Relaxed structures: Pnma P2O5(100) on I4/mmm Sr4P2O(001)

2 cells of P2O5(100) on 3 of Sr4P2O(001), with [010] along [010]; the film is strained by +1.4% and −1.9% in the plane and +0.5% along its normal. The learned potential PET-MAD placed the film on the substrate, for up to three pairs of terminations. DFT then relaxed up to 6 Å on each side of the interface, with the rest of the substrate held and the rest of the film rigid, and the same atoms of each slab alone.

The interface (89 O, 50 P and 36 Sr atoms), relaxed in r2SCAN+rVV10:
175
Lattice="4.796 0 0 0 14.3879 0 0 0 56" pbc="T T F"
Sr 0.003 0.01 6.656
Sr 0.003 4.806 6.656
Sr 0.003 9.601 6.656
P 2.391 2.393 7.222
P 2.391 7.189 7.222
P 2.391 11.985 7.222
O 4.795 -0.001 9.248
O 4.795 4.795 9.248
O 4.795 9.591 9.248
Sr 2.397 0 9.365
Sr 4.793 2.398 9.368
Sr 2.397 4.796 9.365
Sr 4.793 7.194 9.368
Sr 2.397 9.592 9.365
Sr 4.793 11.99 9.368
P 2.398 2.398 11.576
P 2.398 7.194 11.576
P 2.398 11.99 11.576
Sr 0 0 12.212
Sr 0 4.796 12.212
Sr 0 9.592 12.212
Sr 2.398 2.398 14.604
Sr 2.398 7.194 14.604
Sr 2.398 11.99 14.604
P 0 0 15.24
P 0 4.796 15.24
P 0 9.592 15.24
Sr 2.398 0 17.395
Sr 0 2.398 17.395
O 2.398 2.398 17.395
Sr 2.398 4.796 17.395
Sr 0 7.194 17.395
O 2.398 7.194 17.395
Sr 2.398 9.592 17.395
Sr 0 11.99 17.395
O 2.398 11.99 17.395
P 0 0 19.55
P 0 4.796 19.55
P 0 9.592 19.55
Sr 2.398 2.398 20.186
Sr 2.398 7.194 20.186
Sr 2.398 11.99 20.186
Sr 0 0 22.578
Sr 0 4.796 22.578
Sr 0 9.592 22.578
P 2.398 2.398 23.214
P 2.398 7.194 23.214
P 2.398 11.99 23.214
Sr 4.794 7.187 25.347
Sr 2.401 9.592 25.347
Sr 4.794 11.992 25.329
Sr 2.393 0.01 25.378
Sr 2.392 4.768 25.397
O 0.003 9.588 25.385
Sr 4.787 2.39 25.451
O 4.79 4.796 25.469
O 4.791 14.376 25.464
P 2.377 2.346 27.545
P 2.395 7.216 27.512
P 2.4 11.99 27.463
Sr 0.022 9.604 27.984
Sr 4.785 4.891 28.091
Sr 4.79 14.273 28.077
O 0.07 10.698 30.281
O 4.604 3.854 30.379
P 4.777 3.122 31.606
P 4.644 10.18 31.61
O 1.29 2.252 31.719
O 3.3 9.374 31.782
O 4.694 13.651 31.822
O 3.693 2.027 31.951
O 4.748 6.452 31.991
O 0.901 9.117 32.106
P 2.391 2.052 32.843
O 4.638 11.231 32.793
O 4.785 4.018 32.919
P 2.232 9.193 32.941
P 4.687 12.802 32.992
P 4.754 5.587 33.146
O 2.251 0.51 33.15
O 2.4 7.663 33.279
O 2.357 2.99 33.941
O 2.294 10.178 33.997
O 1.115 12.896 33.984
O 3.502 12.952 34.017
O 3.536 5.673 34.142
O 1.157 5.711 34.157
P 2.284 13.876 34.351
P 2.363 6.65 34.48
O 4.709 1.236 34.768
O 4.732 8.415 34.782
O 2.28 14.362 35.722
O 2.356 7.165 35.842
P 4.723 1.709 36.145
P 4.725 8.904 36.153
O 1.112 2.675 36.503
O 3.54 2.669 36.51
O 1.112 9.869 36.503
O 3.54 9.863 36.51
O 4.719 5.314 36.583
O 4.719 12.508 36.583
O 4.719 0.654 37.31
O 4.719 7.848 37.31
P 2.325 2.71 37.501
P 2.325 9.904 37.501
P 4.718 6.296 37.642
P 4.718 13.49 37.642
O 2.321 4.261 37.832
O 2.321 11.455 37.832
O 2.333 1.732 38.565
O 1.135 6.268 38.64
O 3.51 6.266 38.642
O 2.333 8.926 38.565
O 1.135 13.462 38.64
O 3.51 13.46 38.642
P 2.321 5.31 39.001
P 2.321 12.504 39.001
O 4.737 3.507 39.335
O 4.737 10.701 39.335
O 2.31 4.819 40.37
O 2.31 12.013 40.37
P 4.728 3.005 40.7
P 4.728 10.199 40.7
O 3.539 2.05 41.056
O 1.123 2.05 41.054
O 4.716 6.584 41.132
O 1.123 9.244 41.054
O 3.539 9.244 41.056
O 4.716 13.778 41.132
O 4.729 4.056 41.868
O 4.729 11.249 41.868
P 2.331 2.019 42.057
P 2.331 9.213 42.057
P 4.724 5.609 42.196
P 4.724 12.803 42.196
O 2.332 0.466 42.382
O 2.332 7.66 42.382
O 2.331 3.004 43.118
O 2.331 10.198 43.118
O 1.138 5.646 43.195
O 3.507 5.647 43.185
O 1.138 12.839 43.195
O 3.507 12.841 43.185
P 2.325 6.608 43.544
P 2.325 13.802 43.544
O 4.693 1.178 43.929
O 4.693 8.372 43.929
O 2.322 7.09 44.916
O 2.322 14.284 44.916
P 4.724 1.68 45.292
P 4.724 8.874 45.292
O 1.138 2.621 45.589
O 1.138 9.815 45.589
O 3.552 2.649 45.668
O 4.7 5.366 45.729
O 3.552 9.843 45.668
O 4.7 12.56 45.729
O 4.778 0.661 46.488
O 4.778 7.855 46.488
P 2.311 2.749 46.635
P 2.311 9.943 46.635
P 4.655 6.32 46.814
P 4.655 13.514 46.814
O 2.274 4.311 46.868
O 2.274 11.505 46.868
O 3.349 6.357 47.69
O 3.349 13.551 47.69
O 2.287 1.889 47.791
O 2.287 9.083 47.791
O 0.954 6.131 47.945
O 0.954 13.325 47.945
P 2.277 5.278 48.133
P 2.277 12.472 48.133
O 2.458 4.686 49.43
O 2.458 11.88 49.43

The strained slab of Pnma P2O5(100) alone (80 O and 32 P atoms), relaxed in r2SCAN+rVV10:
112
Lattice="4.796 0 0 0 14.3879 0 0 0 33.6" pbc="T T F"
O 4.578 3.642 7.224
O 0.055 10.835 7.224
P 4.764 3.053 8.52
P 4.665 10.246 8.52
O 1.296 2.208 8.704
O 3.337 9.4 8.703
O 4.747 6.469 8.876
O 4.681 13.662 8.875
O 3.695 1.976 8.974
O 0.938 9.17 8.975
P 2.383 2.022 9.839
O 4.781 4.031 9.78
P 2.25 9.215 9.839
O 4.647 11.225 9.779
P 4.754 5.591 10.021
P 4.674 12.785 10.02
O 2.237 0.485 10.168
O 2.397 7.679 10.169
O 2.336 2.979 10.92
O 2.298 10.174 10.92
O 1.157 5.715 11.033
O 3.539 5.685 11.022
O 1.093 12.879 11.021
O 3.475 12.909 11.032
P 2.361 6.657 11.364
P 2.272 13.851 11.363
O 4.702 1.231 11.726
O 4.729 8.424 11.726
O 2.352 7.157 12.731
O 2.28 14.351 12.73
P 4.716 1.713 13.099
P 4.718 8.907 13.099
O 1.105 2.679 13.453
O 3.533 2.672 13.46
O 4.712 5.318 13.533
O 1.105 9.873 13.453
O 3.533 9.867 13.46
O 4.712 12.512 13.533
O 4.712 0.657 14.261
O 4.712 7.851 14.261
P 2.318 2.714 14.451
P 2.318 9.908 14.451
P 4.711 6.3 14.592
P 4.711 13.494 14.592
O 2.313 4.265 14.782
O 2.313 11.459 14.782
O 2.326 1.736 15.515
O 2.326 8.93 15.515
O 1.127 6.272 15.59
O 3.503 6.27 15.592
O 1.127 13.466 15.59
O 3.503 13.464 15.592
P 2.313 5.314 15.951
P 2.313 12.508 15.951
O 4.73 3.511 16.285
O 4.73 10.705 16.285
O 2.303 4.823 17.32
O 2.303 12.017 17.32
P 4.721 3.009 17.65
P 4.721 10.203 17.65
O 1.115 2.054 18.004
O 3.532 2.053 18.006
O 1.115 9.248 18.004
O 3.532 9.247 18.006
O 4.708 6.588 18.082
O 4.708 13.782 18.082
O 4.722 4.059 18.818
O 4.722 11.253 18.818
P 2.323 2.023 19.007
P 2.323 9.217 19.007
P 4.716 5.613 19.146
P 4.716 12.807 19.146
O 2.324 0.469 19.332
O 2.324 7.663 19.332
O 2.324 3.008 20.068
O 1.131 5.649 20.145
O 3.5 5.651 20.135
O 2.324 10.201 20.068
O 1.131 12.843 20.145
O 3.5 12.845 20.135
P 2.318 6.612 20.494
P 2.318 13.806 20.494
O 4.686 1.182 20.879
O 4.686 8.376 20.879
O 2.315 7.094 21.866
O 2.315 14.288 21.866
P 4.717 1.684 22.242
P 4.717 8.878 22.242
O 1.131 2.624 22.539
O 1.131 9.819 22.539
O 3.545 2.653 22.618
O 3.545 9.847 22.618
O 4.693 5.37 22.679
O 4.693 12.564 22.679
O 4.771 0.665 23.438
O 4.771 7.859 23.438
P 2.304 2.753 23.585
P 2.304 9.947 23.585
O 2.267 4.314 23.818
P 4.647 6.324 23.764
O 2.267 11.508 23.818
P 4.647 13.518 23.764
O 3.342 6.361 24.64
O 3.342 13.555 24.64
O 2.279 1.893 24.741
O 2.279 9.087 24.741
O 0.946 6.135 24.895
O 0.946 13.329 24.895
P 2.27 5.282 25.083
P 2.27 12.476 25.083
O 2.451 4.69 26.38
O 2.451 11.884 26.38
